Orthorhombic Li2CaGeSe2S2 from first principles

This crystal was derived from Li2PbGeSe4 (I-42m; itself a constructed crystal) by replacing 50% of the Se by S in an ordered pattern, then replacing Pb by Ca.

We optimised the atoms and lattice with plane-wave HSE06 in our DFT code, keeping the symmetry. We then ran G0W0@PBEsol (VASP) on the result. For comparison we relaxed it with r2SCAN (our DFT code) and r2SCAN+SOC (our DFT code).

Computing times, on virtual CPUs of a shared AMD EPYC server
Method | k-points | One run
HSE06 (our DFT code) | 4×4×4 | 75 s on 2 CPUs
r2SCAN (our DFT code) | 5×5×5 | 46 s on 1 CPU
r2SCAN+SOC (our DFT code) | 5×5×5 | 72 s on 1 CPU
DSH (VASP) | 3×3×3 | not given
G0W0@PBEsol (VASP) | 4×4×4 | not given
G0W0+BSE (VASP) | 6×6×6 | not given
One run is the wall time to compute the 8-atom cell from scratch, at fixed geometry with those k-points, plus any analysis of its bands, orbitals and charges, which differs between methods. One run of DSH (VASP) leaves out the run for its permittivity. Semilocal runs correct the energies, forces and stresses of HSE06 (our DFT code) for a coarse k-mesh, and a single run's time leaves them out. The time of a method with +BSE in its name includes its semilocal bands and screening, but not the run whose gap it borrows.

The G0W0@PBEsol gap is rough, as its basis and k-mesh aren't fully converged. The formation energy's elemental references include the S8 molecule.

Property | HSE06 | G0W0@PBEsol | r2SCAN | r2SCAN+SOC
Band gap (eV) | 2.65 | 3.04 | 2.03 | 2.02
Formation energy (eV/atom) | −1.256 | n/a | −1.315 | −1.314
Volume per atom (Å³) | 21.34 | n/a | 21.34 | 21.34
Harmonic-mean electron mass (m_e) | n/a | n/a | 0.425 | 0.426
Harmonic-mean hole mass (m_e) | n/a | n/a | 0.69 | 0.69
Highest TO phonon at Γ (cm⁻¹) | 404 | n/a | 397 | n/a

In HSE06 the gap is direct. Excitons were added by the Bethe-Salpeter equation (G0W0+BSE, in VASP), on r2SCAN bands moved rigidly to the gap of G0W0@PBEsol. The equation's k-mesh and limited bands can put its refractive index 5% off, or 10% near the absorption edge. Too narrow a borrowed gap puts the excitons too low by as much, and an index too high. In G0W0+BSE, the mean refractive index at 589 nm is 2.45.

At 0 K, HSE06 finds no imaginary vibration at the zone centre.

data_Li2CaGeSe2S2
_symmetry_space_group_name_H-M 'Fmm2'
_symmetry_Int_Tables_number 42
_cell_length_a 9.233
_cell_length_b 9.568
_cell_length_c 7.73
_cell_angle_alpha 90
_cell_angle_beta 90
_cell_angle_gamma 90
loop_
_atom_site_label
_atom_site_fract_x
_atom_site_fract_y
_atom_site_fract_z
Li1 0.25 0.25 0.2754
Ge1 0 0 0.4866
S1 0.1969 0 0.3235
Se1 0 0.2982 0.1585
Ca1 0 0 0.9986

Ge has 2 S at 2.21 and 2 Se at 2.34 Å.